Relaxed point defects in CuInHg2Se4 (I-42m)

Each is one defect in a periodic cell, named by the atoms that it adds and removes. Nearby atoms may have rearranged, and its site needn't be the most stable one. Unless it was free, the lattice is the bulk crystal's, which may come from another functional.

One Se vacancy (Cu6Hg12In6Se23, charge +2), relaxed in r2SCAN:
47
Lattice="2.979 -8.9369 -6.0754 2.979 8.9369 -6.0754 8.9369 -2.979 6.0754" pbc="T T T"
Hg 5.912 -2.987 -9.255
Hg 9.261 -0.393 -8.718
Hg 5.586 3.316 -8.733
Se 4.372 -4.365 -7.477
Se 7.434 -1.686 -7.434
Se 4.32 1.471 -7.448
In 6.404 -5.521 -6.453
Cu 3.048 -2.924 -6.061
Cu 2.99 2.966 -6.089
Cu 8.938 2.964 -6.082
Cu 8.917 -3.019 -6.047
In 5.981 0.008 -6.039
In 11.946 -0.021 -5.996
In 5.94 5.972 -6.009
Se 13.434 -4.362 -4.699
Se 10.3 -1.573 -4.698
Se 4.38 -1.537 -4.664
Se 7.584 1.554 -4.703
Se 4.386 4.338 -4.691
Se 7.59 -4.348 -4.536
Hg 11.795 -3.008 -3.065
Hg 2.937 0.059 -3.065
Hg 6.045 2.964 -3.086
Hg 9.033 -6.044 -3.014
Hg 5.896 -2.889 -3.01
Hg 8.944 0 -2.994
Se 10.495 -10.48 -1.419
Se 10.517 -4.584 -1.353
Se 1.451 -1.435 -1.437
Se 7.364 -1.405 -1.374
Se 4.589 1.388 -1.405
Se 10.546 1.401 -1.398
Se 7.352 4.564 -1.401
Se 7.405 -7.362 -1.348
Se 4.575 -4.521 -1.344
Cu 11.56 5.574 -0.415
In 8.934 -2.988 0.002
Cu 6.016 0.032 -0.003
In 8.936 2.969 -0.039
Se 10.584 -7.345 1.365
Se 7.337 -4.556 1.363
Se 10.512 -1.39 1.359
Se 4.549 -1.331 1.36
Se 7.4 1.394 1.38
Hg 8.897 -5.944 2.987
Hg 5.951 -2.985 3.002
Hg 8.966 -0.039 3.013

One Se vacancy (Cu6Hg12In6Se23, charge -2), relaxed in r2SCAN:
47
Lattice="2.979 -8.9369 -6.0754 2.979 8.9369 -6.0754 8.9369 -2.979 6.0754" pbc="T T T"
Hg 5.991 -2.958 -9.138
Hg 8.586 0.292 -8.949
Se 4.584 1.685 -7.556
Se 4.341 -4.256 -7.54
Se 7.523 -1.652 -7.361
Cu 3.051 2.963 -6.168
In 5.922 -0.014 -6.075
Cu 8.977 -3.049 -6.039
In 5.489 -6.091 -5.857
Se 7.481 -4.41 -4.738
Se 13.42 -4.354 -4.673
Se 4.382 -1.596 -4.658
Se 10.373 -1.579 -4.679
Se 7.533 1.583 -4.698
Se 4.396 4.402 -4.724
Hg 3.821 -6.672 -3.488
Hg 3.096 0.09 -3.055
Hg 8.879 -5.864 -3.038
Hg 5.992 -3.09 -2.986
Hg 8.908 -0.012 -3.048
Hg 5.891 2.923 -3.014
Hg 11.925 -2.845 -2.879
Se 10.556 -10.439 -1.433
Se 4.501 -4.594 -1.393
Se 1.467 -1.403 -1.44
Se 10.529 1.413 -1.422
Se 7.369 4.564 -1.433
Se 7.472 -7.336 -1.276
Se 10.505 -4.539 -1.331
Se 7.303 -1.369 -1.349
Se 4.449 1.504 -1.306
Cu 11.587 5.609 -0.358
Cu 5.968 -5.888 0.022
In 3.046 -2.948 0.015
In 8.911 -2.945 0.017
Cu 5.825 0.024 0.002
In 8.93 2.979 -0.029
In 9.051 -8.895 0.103
Cu 11.873 -6.019 0.068
Se 10.552 -1.371 1.337
Se 7.311 1.442 1.348
Se 7.389 -4.532 1.466
Se 4.39 -1.231 1.496
Se 10.775 -7.574 1.563
Hg 9.095 -6.061 2.946
Hg 5.906 -2.849 2.996
Hg 9.007 0.126 2.957

One Se vacancy (Cu6Hg12In6Se23, charge -1, atomic moments summing to 0.7 μB), relaxed in r2SCAN:
47
Lattice="2.979 -8.9369 -6.0754 2.979 8.9369 -6.0754 8.9369 -2.979 6.0754" pbc="T T T"
Hg 5.977 -2.992 -9.112
Hg 8.672 0.256 -9.053
Se 4.638 1.699 -7.623
Se 4.357 -4.316 -7.465
Se 7.515 -1.585 -7.421
Cu 3.101 2.963 -6.199
Cu 8.946 -2.988 -6.068
In 5.91 0.013 -6.075
In 5.696 -5.977 -5.822
Se 7.518 -4.343 -4.668
Se 4.375 -1.576 -4.656
Se 10.353 -1.58 -4.676
Se 7.507 1.589 -4.672
Se 4.382 4.385 -4.702
Se 13.413 -4.385 -4.634
Hg 3.84 -6.633 -3.598
Hg 8.934 -5.894 -3.025
Hg 8.901 -0.003 -3.041
Hg 3.048 0.086 -3.036
Hg 5.887 2.947 -2.986
Hg 5.935 -3.032 -2.94
Hg 11.926 -2.836 -2.877
Se 10.529 -10.455 -1.445
Se 4.485 -4.61 -1.402
Se 1.428 -1.415 -1.438
Se 10.532 1.403 -1.422
Se 7.357 4.56 -1.405
Se 7.427 -7.326 -1.31
Se 10.519 -4.526 -1.329
Se 7.317 -1.363 -1.334
Se 4.442 1.485 -1.262
Cu 11.519 5.574 -0.359
Cu 5.942 -5.904 0.025
In 3.005 -2.978 0
In 8.916 -2.948 0.033
Cu 5.855 0.017 0.035
In 8.937 2.968 -0.02
In 9.007 -8.909 0.072
Cu 11.867 -6.004 0.076
Se 10.582 -1.363 1.317
Se 7.334 1.424 1.378
Se 10.738 -7.576 1.522
Se 7.376 -4.544 1.451
Se 4.395 -1.269 1.468
Hg 9.063 -6.068 2.938
Hg 5.892 -2.89 2.997
Hg 9.034 0.085 2.97

One In vacancy (Cu6Hg12In5Se24, charge -3), relaxed in r2SCAN:
47
Lattice="2.979 -8.9369 -6.0754 2.979 8.9369 -6.0754 8.9369 -2.979 6.0754" pbc="T T T"
Cu 5.946 0.004 -12.091
Hg 6.171 -2.881 -9.019
Hg 8.815 -0.179 -9.017
Hg 5.8 2.88 -8.981
Se 4.394 -4.366 -7.465
Se 7.432 -1.47 -7.282
Se 4.517 1.445 -7.276
Cu 8.88 -2.964 -6.162
Cu 3.033 2.918 -6.162
In 5.955 -5.971 -6.078
In 11.878 -0.005 -6.051
In 5.961 5.928 -6.068
Cu 3.028 -2.929 -5.989
Cu 8.899 2.927 -6.002
Se 4.502 -1.449 -4.877
Se 7.41 1.454 -4.892
Se 7.513 -4.374 -4.69
Se 10.315 -1.609 -4.69
Se 4.361 4.376 -4.689
Se 4.391 -7.517 -4.647
Se 13.478 -4.387 -4.625
Hg 8.822 0.18 -3.167
Hg 6.119 2.862 -3.174
Hg 5.744 -2.874 -3.14
Hg 3.099 -0.185 -3.147
Hg 8.92 -5.918 -3.028
Hg 8.909 5.965 -3.045
Hg 11.998 -2.731 -2.939
Se 7.381 -1.422 -1.452
Se 10.506 -10.508 -1.381
Se 7.354 -7.374 -1.406
Se 4.575 -4.551 -1.394
Se 10.537 -4.549 -1.394
Se 1.418 -1.379 -1.373
Se 4.538 1.418 -1.439
Se 10.504 1.378 -1.394
Se 7.349 4.524 -1.397
Cu 5.985 0.016 -0.075
In 8.952 -2.96 -0.028
In 8.972 2.999 0.011
Se 10.528 -7.381 1.387
Se 7.371 -4.551 1.379
Se 4.557 -1.367 1.359
Se 10.53 -1.41 1.388
Se 7.363 1.409 1.375
Hg 8.982 0.014 3.037
Hg 8.959 -5.966 3.052

One In vacancy (Cu6Hg12In5Se24, charge -2, atomic moments summing to 0.8 μB), relaxed in r2SCAN:
47
Lattice="2.979 -8.9369 -6.0754 2.979 8.9369 -6.0754 8.9369 -2.979 6.0754" pbc="T T T"
Cu 5.95 0.004 -12.095
Hg 6.115 -2.886 -9.016
Hg 8.836 -0.147 -9.036
Hg 5.824 2.899 -9.002
Se 4.386 -4.366 -7.459
Se 7.5 -1.534 -7.312
Se 4.471 1.505 -7.292
In 5.958 -5.97 -6.077
Cu 8.923 -3.009 -6.116
In 11.885 -0.002 -6.064
Cu 2.998 2.948 -6.113
In 5.959 5.927 -6.075
Cu 3.041 -2.917 -5.978
Cu 8.9 2.926 -6.005
Se 4.521 -1.429 -4.899
Se 7.412 1.461 -4.896
Se 7.501 -4.375 -4.673
Se 10.325 -1.6 -4.678
Se 4.364 4.373 -4.67
Se 4.387 -7.52 -4.644
Se 13.483 -4.383 -4.629
Hg 8.799 0.167 -3.164
Hg 6.1 2.831 -3.16
Hg 5.723 -2.854 -3.133
Hg 3.106 -0.193 -3.149
Hg 8.935 -5.924 -3.024
Hg 11.994 -2.772 -2.934
Se 7.374 -1.42 -1.454
Se 10.51 -10.513 -1.381
Se 7.351 -7.367 -1.403
Se 4.577 -4.554 -1.393
Se 10.54 -4.551 -1.391
Se 1.42 -1.38 -1.374
Se 4.531 1.41 -1.435
Se 10.507 1.38 -1.409
Se 7.355 4.522 -1.417
Cu 5.983 0.013 -0.075
In 8.944 -2.96 -0.035
In 8.967 2.99 0.018
Se 10.533 -7.381 1.381
Se 7.37 -4.552 1.376
Se 4.553 -1.369 1.355
Se 10.517 -1.417 1.403
Se 7.355 1.405 1.371
Hg 8.975 -5.949 3.036
Hg 5.945 -2.955 3.013
Hg 8.966 0.025 3.043

One interstitial Se atom (Cu6Hg12In6Se25, charge -2), loosely relaxed in r2SCAN:
49
Lattice="2.979 -8.9369 -6.0754 2.979 8.9369 -6.0754 8.9369 -2.979 6.0754" pbc="T T T"
Hg 5.995 2.866 -9.107
Hg 8.981 -0.136 -9.019
Hg 5.961 -3.155 -8.834
Se 4.347 1.545 -7.455
Se 7.511 -1.637 -7.373
Se 4.538 -4.704 -6.958
Cu 8.948 2.954 -6.083
In 5.893 5.875 -6.084
Cu 3.132 -3.066 -5.951
Cu 8.992 -2.973 -6.002
In 11.988 -0.063 -6.019
In 5.919 -0.007 -6.04
In 6.32 -5.974 -5.774
Se 13.588 -3.825 -5.199
Se 7.527 1.567 -4.691
Se 4.321 4.335 -4.688
Se 4.595 -7.575 -4.572
Se 10.385 -1.57 -4.626
Se 4.278 -1.436 -4.606
Se 7.725 -4.259 -4.42
Se 12.477 -6.415 -3.562
Hg 12.142 -3.173 -3.146
Hg 5.838 -2.93 -3.115
Hg 2.733 0.348 -3.134
Hg 8.93 -0.011 -3.026
Hg 11.889 2.927 -3.037
Hg 5.932 2.974 -3.025
Hg 9.112 -6.075 -2.909
Hg 9.029 5.934 -2.945
Se 10.652 -10.348 -1.543
Se 1.487 -1.431 -1.494
Se 4.469 1.328 -1.482
Se 4.557 -4.579 -1.4
Se 7.357 -1.482 -1.425
Se 10.44 1.451 -1.385
Se 7.32 4.6 -1.429
Se 7.406 -7.435 -1.329
Se 10.649 -4.597 -1.309
Cu 5.724 -0.281 -0.163
Cu 0.385 0.313 -0.245
In 8.953 -3.072 -0.072
Cu 11.847 0.011 -0.043
In 8.963 3.122 0.078
Se 6.731 1.58 0.9
Se 10.274 -1.278 1.256
Se 10.55 -7.398 1.448
Se 7.36 -4.58 1.381
Se 4.506 -1.56 1.41
Hg 8.33 0.2 2.641

One interstitial Se atom (Cu6Hg12In6Se25, charge -1, atomic moments summing to 0.7 μB), loosely relaxed in r2SCAN:
49
Lattice="2.979 -8.9369 -6.0754 2.979 8.9369 -6.0754 8.9369 -2.979 6.0754" pbc="T T T"
Hg 5.951 2.899 -9.093
Hg 5.915 -2.996 -9.038
Hg 8.981 -0.078 -9.022
Se 7.487 -1.607 -7.433
Se 4.331 1.562 -7.443
Se 4.595 -4.588 -7.081
In 5.929 0.009 -6.059
Cu 8.94 2.962 -6.082
In 5.881 5.876 -6.082
Cu 3.115 -3.055 -6.005
Cu 8.941 -2.946 -6.045
In 11.947 -0.009 -6.016
In 6.247 -5.966 -5.806
Se 13.674 -3.961 -5.044
Se 10.345 -1.56 -4.661
Se 7.517 1.587 -4.691
Se 4.304 4.342 -4.681
Se 4.547 -7.533 -4.581
Se 4.357 -1.515 -4.632
Se 7.733 -4.302 -4.483
Se 12.32 -6.352 -3.607
Hg 12.061 -3.075 -3.15
Hg 5.9 -3.003 -3.082
Hg 2.875 0.168 -3.145
Hg 9.122 -6.07 -2.962
Hg 8.908 0.008 -3.033
Hg 5.929 2.991 -3.018
Hg 11.909 2.957 -3.031
Se 10.57 -10.426 -1.458
Se 1.472 -1.406 -1.464
Se 7.401 -7.388 -1.351
Se 4.542 -4.579 -1.389
Se 7.377 -1.494 -1.429
Se 4.506 1.355 -1.439
Se 10.469 1.425 -1.395
Se 7.326 4.607 -1.407
Se 10.62 -4.565 -1.308
Cu 5.72 -0.297 -0.197
Cu 0.314 0.277 -0.187
In 8.969 -3.036 -0.022
Cu 11.827 -0.007 0
In 8.929 3.055 -0.005
Se 6.843 1.378 0.982
Se 10.551 -7.372 1.43
Se 7.364 -4.581 1.379
Se 4.476 -1.54 1.405
Se 10.352 -1.321 1.366
Hg 8.596 0.152 2.906
Hg 6.017 -3.012 3.059

One interstitial Hg atom (Cu6Hg13In6Se24, charge +2), relaxed in r2SCAN:
49
Lattice="2.979 -8.9369 -6.0754 2.979 8.9369 -6.0754 8.9369 -2.979 6.0754" pbc="T T T"
Hg 6.13 -2.832 -9.404
Hg 8.879 -0.121 -9.136
Se 4.426 1.619 -7.553
Se 7.473 -1.608 -7.457
Se 4.744 -4.194 -7.344
Cu 8.952 -2.944 -6.109
In 5.926 0.04 -6.099
In 6.157 -5.977 -5.952
Cu 3.063 -3.019 -6.031
In 11.756 0.01 -5.964
Se 4.405 4.357 -4.8
Se 4.434 -7.533 -4.743
Se 13.464 -4.301 -4.724
Se 4.375 -1.524 -4.666
Se 7.532 1.596 -4.739
Se 7.697 -4.37 -4.628
Se 10.229 -1.579 -4.618
Hg 3.06 -5.957 -3.091
Hg 5.981 -2.969 -3.127
Hg 11.908 -2.898 -3.056
Hg 6.045 3.079 -3.121
Hg 8.854 0.073 -3.013
Hg 8.844 -5.918 -2.791
Hg 3.135 -0.119 -2.79
Hg 11.935 -8.877 -1.566
Se 4.578 -4.517 -1.459
Se 4.66 1.5 -1.455
Se 7.384 4.744 -1.539
Se 10.22 -10.63 -1.366
Se 7.258 -7.436 -1.411
Se 10.672 -4.646 -1.442
Se 7.392 -1.455 -1.396
Se 1.323 -1.367 -1.391
Se 10.5 1.458 -1.43
In 9.001 -3.113 -0.156
In 8.957 3.184 -0.19
Cu 5.916 -5.948 -0.069
In 2.972 -2.964 -0.104
Cu 6.015 0.048 -0.101
Cu 11.91 0.011 -0.1
Cu 11.864 -11.819 -0.02
Se 10.751 -1.665 1.237
Se 4.521 -1.302 1.24
Se 7.236 1.692 1.21
Se 10.519 -7.393 1.343
Se 7.43 -4.645 1.272
Hg 9.042 0.062 1.533
Hg 5.889 -3.042 2.615
Hg 9.002 -5.968 3

One interstitial In atom (Cu6Hg12In7Se24, charge +3), relaxed in r2SCAN:
49
Lattice="2.979 -8.9369 -6.0754 2.979 8.9369 -6.0754 8.9369 -2.979 6.0754" pbc="T T T"
Hg 6.049 -2.924 -9.163
Hg 8.906 -0.07 -9.196
Hg 6.002 2.921 -9.012
Se 7.505 -1.52 -7.454
Se 4.549 -4.337 -7.44
Se 4.309 1.65 -7.42
Cu 2.984 -8.874 -6.065
Cu 3.005 -3.076 -6.11
Cu 8.925 -2.888 -6.104
In 11.926 -0.029 -6.075
In 5.919 0.053 -6.108
Cu 8.944 2.904 -6.091
In 5.956 5.924 -6.065
In 6.001 -6.018 -6.042
Se 4.272 -1.513 -4.762
Se 4.379 -7.521 -4.679
Se 7.578 -4.354 -4.734
Se 10.386 -1.638 -4.693
Se 7.434 1.657 -4.708
Se 4.315 4.37 -4.735
Se 13.548 -4.28 -4.641
Hg 8.945 0.044 -3.367
Hg 5.655 -3.204 -3.332
Hg 5.864 3.053 -3.052
Hg 11.971 -2.933 -2.981
Hg 8.604 -5.759 -2.795
Hg 3.279 -0.242 -2.705
Se 10.594 -4.673 -1.459
Se 7.462 -1.584 -1.458
Se 7.27 4.668 -1.464
Se 10.462 -10.587 -1.401
Se 7.296 -7.48 -1.379
Se 4.608 -4.553 -1.362
Se 10.414 1.579 -1.449
Se 1.364 -1.418 -1.341
Se 4.698 1.414 -1.316
In 8.967 -3.298 0.011
Cu 6.13 -0.023 0.019
In 8.94 -0.007 0.005
Cu 11.75 0.027 0.008
In 8.909 3.323 -0.003
Se 4.575 -1.377 1.31
Se 10.61 -7.472 1.361
Se 7.296 -4.668 1.436
Se 10.443 -1.554 1.464
Se 7.448 1.551 1.46
Hg 9.249 -5.801 2.795
Hg 5.903 -2.936 2.956
Hg 8.944 0.053 3.389

One interstitial In atom (Cu6Hg12In7Se24, charge +1), relaxed in r2SCAN:
49
Lattice="2.979 -8.9369 -6.0754 2.979 8.9369 -6.0754 8.9369 -2.979 6.0754" pbc="T T T"
Hg 5.972 -3.014 -9.157
Hg 5.95 2.902 -9.152
Hg 8.818 -0.051 -9.065
Se 4.386 1.549 -7.479
Se 4.426 -4.378 -7.437
Se 7.503 -1.627 -7.431
In 5.829 5.803 -6.237
In 6.002 -5.967 -6.064
Cu 3.009 -2.981 -6.082
In 5.951 -0.006 -6.067
Cu 8.935 -2.97 -6.036
In 11.929 -0.052 -5.983
Cu 8.844 3.004 -6.037
Se 4.44 -7.557 -4.698
Se 7.528 -4.358 -4.674
Se 13.57 -4.345 -4.677
Se 4.381 -1.59 -4.689
Se 7.51 1.567 -4.665
Se 4.339 4.306 -4.701
Se 10.314 -1.596 -4.648
In 8.987 -8.932 -3.13
Hg 11.935 -2.995 -3.057
Hg 8.9 5.811 -3.116
Hg 8.952 -5.834 -3.036
Hg 5.94 -2.944 -3.002
Hg 3.045 -0.012 -2.991
Hg 8.929 0.036 -3.007
Hg 5.941 2.969 -3.036
Se 4.554 -4.625 -1.46
Se 1.371 -1.433 -1.475
Se 10.599 1.409 -1.459
Se 10.551 -4.56 -1.375
Se 7.367 -1.391 -1.375
Se 7.329 4.602 -1.415
Se 10.598 -10.624 -1.328
Se 7.285 -7.313 -1.281
Se 4.596 1.391 -1.35
In 9.109 3.124 -0.168
In 8.947 -2.971 -0.033
Cu 0.121 -0.046 0.02
Cu 11.904 -0.042 -0.036
Cu 5.999 0.006 0.09
Se 4.398 -1.541 1.233
Se 7.361 -4.558 1.319
Se 7.577 1.572 1.252
Se 10.571 -7.392 1.35
Se 10.56 -1.458 1.365
Hg 8.958 -5.977 2.911
Hg 9.149 -0.009 3.029

Se in place of one Cu atom (Cu5Hg12In6Se25, charge +3), loosely relaxed in r2SCAN:
48
Lattice="2.979 -8.9369 -6.0754 2.979 8.9369 -6.0754 8.9369 -2.979 6.0754" pbc="T T T"
Hg 6.149 -3.129 -8.986
Hg 9.062 -0.213 -8.991
Hg 5.781 3.153 -9.016
Se 4.355 -4.388 -7.464
Se 7.536 -1.601 -7.377
Se 4.4 1.587 -7.413
In 5.954 -5.971 -6.138
Se 14.856 -3.014 -6.059
Cu 8.921 2.947 -6.1
Cu 2.978 2.975 -6.071
Cu 8.9 -3.046 -6.019
In 5.951 -0.004 -6.019
In 11.812 0.059 -6.014
In 6.024 5.891 -6.031
Se 7.472 -4.425 -4.683
Se 4.376 -1.616 -4.691
Se 10.277 -1.588 -4.693
Se 7.534 1.592 -4.683
Se 4.382 4.355 -4.699
Se 4.395 -7.54 -4.548
Se 13.448 -4.393 -4.527
Hg 3.138 0.157 -3.187
Hg 8.925 -5.93 -3.055
Hg 11.815 2.939 -3.111
Hg 8.845 5.832 -3.146
Hg 5.978 -2.946 -3.024
Hg 8.9 0.034 -3.029
Hg 5.988 2.978 -3.026
Hg 11.731 -2.757 -2.878
Se 10.362 -10.381 -1.531
Se 1.579 -1.49 -1.548
Se 7.331 -7.344 -1.432
Se 4.587 -4.578 -1.415
Se 10.514 -4.582 -1.406
Se 7.375 -1.402 -1.397
Se 4.581 1.392 -1.377
Se 10.551 1.393 -1.393
Se 7.354 4.574 -1.368
In 8.939 2.957 -0.079
Cu 11.925 -5.935 -0.023
In 8.94 -2.99 -0.028
Cu 6.019 0.023 -0.022
Se 10.506 -7.331 1.335
Se 7.344 -4.576 1.324
Se 4.595 -1.37 1.337
Se 10.5 -1.395 1.349
Se 7.354 1.446 1.363
Hg 9.017 0.108 2.918

Se in place of one Cu atom (Cu5Hg12In6Se25, charge +1), loosely relaxed in r2SCAN:
48
Lattice="2.979 -8.9369 -6.0754 2.979 8.9369 -6.0754 8.9369 -2.979 6.0754" pbc="T T T"
Hg 5.826 -2.97 -9.168
Hg 9.002 -0.215 -8.999
Hg 5.681 3.078 -8.939
Se 7.471 -1.66 -7.471
Se 4.374 -4.402 -7.443
Se 4.294 1.463 -7.444
In 6.075 -5.878 -6.129
Cu 2.984 -2.989 -6.077
Cu 8.945 -2.941 -6.065
In 5.991 -0.005 -6.081
Cu 8.927 2.951 -6.057
In 11.806 0.077 -5.955
In 6.011 5.828 -5.983
Se 13.401 -4.426 -4.701
Se 7.589 -4.342 -4.667
Se 4.429 -1.626 -4.736
Se 7.534 1.568 -4.673
Se 4.339 4.345 -4.663
Se 10.307 -1.584 -4.638
Se 4.555 -7.346 -4.539
Hg 3.137 0.09 -3.208
Hg 11.847 -3.137 -3.052
Hg 8.909 -5.967 -3.012
Hg 5.952 -3.007 -3.034
Hg 8.902 -0.011 -2.998
Hg 11.793 2.949 -2.993
Hg 5.967 2.997 -3.039
Hg 8.88 5.876 -3.023
Se 1.7 -1.563 -1.566
Se 10.347 -10.273 -1.499
Se 7.304 -7.37 -1.395
Se 4.563 -4.624 -1.401
Se 7.34 -1.448 -1.379
Se 4.578 1.387 -1.401
Se 7.335 4.553 -1.361
Se 10.459 -4.604 -1.33
Se 10.48 1.378 -1.344
Se 0.594 0.553 -0.454
In 8.917 -2.99 0.032
Cu 5.94 -0.042 -0.035
Cu 11.911 -0.031 0.001
In 8.879 2.949 0.043
Se 10.494 -7.313 1.41
Se 7.334 -4.569 1.403
Se 4.568 -1.426 1.376
Se 10.481 -1.389 1.391
Se 7.258 1.391 1.358
Hg 8.955 0.148 2.946

Se in place of one Hg atom (Cu6Hg11In6Se25, charge +1, atomic moments summing to 0.7 μB), relaxed in r2SCAN:
48
Lattice="2.979 -8.9369 -6.0754 2.979 8.9369 -6.0754 8.9369 -2.979 6.0754" pbc="T T T"
Se 5.641 2.653 -9.59
Hg 5.936 -2.913 -9.134
Hg 8.997 -0.081 -8.994
Se 4.396 -4.369 -7.49
Se 7.505 -1.582 -7.421
Se 4.361 1.599 -7.381
In 6.024 -5.871 -6.113
Cu 3.01 -2.982 -6.073
Cu 8.944 -2.97 -6.054
In 11.891 -0.043 -6.129
Cu 8.922 3 -6.054
In 5.985 5.94 -6.054
In 5.969 0.018 -6.013
Cu 2.99 3.039 -6.02
Se 4.438 -7.553 -4.756
Se 13.494 -4.325 -4.698
Se 4.407 -1.606 -4.665
Se 10.351 -1.583 -4.672
Se 7.536 -4.337 -4.65
Se 7.546 1.585 -4.638
Se 4.383 4.415 -4.642
Hg 8.965 -5.949 -3.08
Hg 3.014 0.002 -3.06
Hg 8.905 5.961 -3.053
Hg 11.925 -2.968 -2.983
Hg 8.924 -0.028 -3.022
Hg 5.948 2.992 -3.011
Hg 11.839 3.056 -2.953
Hg 5.872 -3.071 -2.933
Se 10.527 -10.521 -1.428
Se 7.377 -7.327 -1.393
Se 10.514 -4.58 -1.372
Se 1.446 -1.403 -1.391
Se 7.352 -1.425 -1.387
Se 4.557 1.401 -1.372
Se 10.505 1.394 -1.38
Se 7.36 4.574 -1.378
Se 4.505 -4.636 -1.333
In 8.959 -2.963 -0.011
Cu 0.035 0.017 -0.041
Cu 5.984 0.005 -0.012
In 8.95 3.006 0.005
Se 10.505 -7.349 1.332
Se 7.376 -4.55 1.377
Se 4.554 -1.354 1.384
Se 10.539 -1.402 1.38
Se 7.38 1.404 1.372
Hg 8.964 0.008 3.018

Se in place of one In atom (Cu6Hg12In5Se25, charge +1), relaxed in r2SCAN:
48
Lattice="2.979 -8.9369 -6.0754 2.979 8.9369 -6.0754 8.9369 -2.979 6.0754" pbc="T T T"
Hg 5.916 2.93 -9.06
Hg 6.022 -2.893 -9.023
Se 4.41 -4.395 -7.473
Se 7.702 -1.643 -7.369
Se 4.272 1.662 -7.346
In 5.946 -5.981 -6.051
Cu 9.043 -3.105 -6.054
Cu 2.985 -3.009 -6.088
Se 5.942 -0.001 -6.128
Cu 2.986 8.919 -6.067
Se 4.353 -1.564 -4.751
Se 7.512 1.574 -4.771
Se 4.357 -7.554 -4.658
Se 7.551 -4.419 -4.675
Se 13.511 -4.383 -4.659
Se 10.377 -1.578 -4.696
Se 4.345 4.424 -4.682
Hg 5.97 -2.974 -3.085
Hg 8.906 -0.053 -3.079
Hg 5.892 2.975 -3.067
Hg 5.963 -8.938 -3.036
Hg 8.968 -5.982 -3.018
Hg 11.946 -2.953 -3.018
Hg 2.951 0.05 -3.04
Se 10.459 1.425 -1.459
Se 10.534 -10.52 -1.38
Se 7.379 -7.376 -1.384
Se 4.544 -4.537 -1.421
Se 10.518 -4.548 -1.393
Se 1.408 -1.4 -1.402
Se 7.336 -1.407 -1.405
Se 4.556 1.388 -1.385
Se 7.397 4.5 -1.449
In 8.976 -8.926 -0.001
Cu 5.939 -5.946 -0.032
In 2.978 -2.974 -0.004
In 8.896 -3.011 -0.021
Cu 5.958 -0.002 0.003
Cu 11.794 0.122 0.031
In 8.945 2.976 0.025
Se 10.541 -7.357 1.419
Se 7.319 -4.571 1.392
Se 4.553 -1.396 1.381
Se 10.469 -1.42 1.361
Se 7.36 1.391 1.385
Hg 8.942 -5.928 3.024
Hg 5.969 -2.926 3.04
Hg 8.934 0.004 3.039

Cu in place of one Se atom (Cu7Hg12In6Se23, charge +1), relaxed in r2SCAN:
48
Lattice="2.979 -8.9369 -6.0754 2.979 8.9369 -6.0754 8.9369 -2.979 6.0754" pbc="T T T"
Hg 6.029 -3.047 -9.026
Se 7.566 -1.519 -7.472
Se 4.485 1.63 -7.522
Se 4.401 -4.393 -7.376
Cu 8.923 -2.973 -6.061
In 5.945 0.004 -6.057
In 11.896 -0.017 -6.053
Cu 3.026 2.98 -6.12
In 5.958 5.94 -6.07
In 5.809 -6.082 -5.861
Cu 4.137 -7.881 -4.927
Se 7.488 -4.399 -4.697
Se 4.377 -1.577 -4.677
Se 10.309 -1.579 -4.661
Se 7.51 1.601 -4.677
Se 4.382 4.372 -4.684
Se 13.507 -4.389 -4.585
Hg 3.247 -6.128 -3.208
Hg 5.854 -8.765 -3.106
Hg 3.1 0.112 -3.054
Hg 8.958 -5.911 -3.046
Hg 5.998 -2.943 -3.018
Hg 11.894 -2.907 -2.967
Hg 8.922 0.06 -3.027
Hg 5.954 3 -2.991
Se 10.551 -10.448 -1.414
Se 7.374 -7.343 -1.392
Se 4.562 -4.556 -1.413
Se 10.518 -4.545 -1.364
Se 1.475 -1.37 -1.422
Se 7.373 -1.375 -1.367
Se 10.545 1.432 -1.398
Se 7.382 4.58 -1.37
Se 4.537 1.457 -1.288
Cu 11.614 5.641 -0.283
Cu 5.951 -5.952 0.001
Cu 11.894 -5.961 0.029
In 8.943 -2.962 0.017
Cu 5.95 0.001 0.01
In 8.967 2.994 0.008
Se 10.57 -7.427 1.411
Se 7.347 -4.538 1.394
Se 10.558 -1.382 1.361
Se 4.503 -1.331 1.392
Se 7.374 1.422 1.381
Hg 8.958 -5.958 2.994
Hg 5.932 -2.935 3.026
Hg 9.044 0.114 2.992

Cu in place of one Se atom (Cu7Hg12In6Se23, charge +3), loosely relaxed in r2SCAN:
48
Lattice="2.979 -8.9369 -6.0754 2.979 8.9369 -6.0754 8.9369 -2.979 6.0754" pbc="T T T"
Hg 5.825 -3.167 -9.46
Hg 5.636 3.306 -8.757
Hg 9.255 -0.358 -8.724
Cu 5.478 -0.615 -8.621
Se 4.413 1.35 -7.573
Se 4.405 -4.339 -7.509
Se 7.371 -1.626 -7.471
In 6.453 -5.466 -6.463
Cu 3.096 -2.908 -6.076
Cu 8.95 -3.053 -6.041
In 6.03 0.047 -5.863
Se 10.252 -1.445 -4.783
Se 4.451 4.313 -4.789
Se 13.417 -4.209 -4.73
Se 7.635 1.656 -4.677
Se 4.369 -1.512 -4.636
Se 7.597 -4.298 -4.527
Hg 9.016 -6.065 -3.069
Hg 11.436 -3.015 -3.13
Hg 6.058 3.026 -3.051
Hg 5.881 -2.864 -2.992
Hg 2.945 0.141 -3.032
Hg 8.928 0.067 -2.956
Se 10.547 -10.436 -1.47
Se 1.477 -1.405 -1.458
Se 7.426 -7.339 -1.367
Se 4.592 -4.517 -1.351
Se 7.379 -1.381 -1.377
Se 4.632 1.426 -1.395
Se 10.61 1.451 -1.446
Se 7.407 4.625 -1.418
Se 10.497 -4.617 -1.343
Cu 11.638 5.659 -0.43
Cu 11.962 -0.014 -0.103
In 8.976 2.987 -0.085
In 9.033 -8.913 0.026
Cu 6.013 -5.931 -0.036
In 8.947 -2.962 0
In 3.013 -2.911 0.028
Cu 6.054 0.061 0.008
Se 10.577 -1.371 1.296
Se 10.642 -7.334 1.353
Se 7.359 -4.522 1.359
Se 4.561 -1.277 1.356
Se 7.46 1.432 1.358
Hg 8.967 -5.903 2.928
Hg 5.981 -2.914 2.963
Hg 9.03 -0.03 2.96
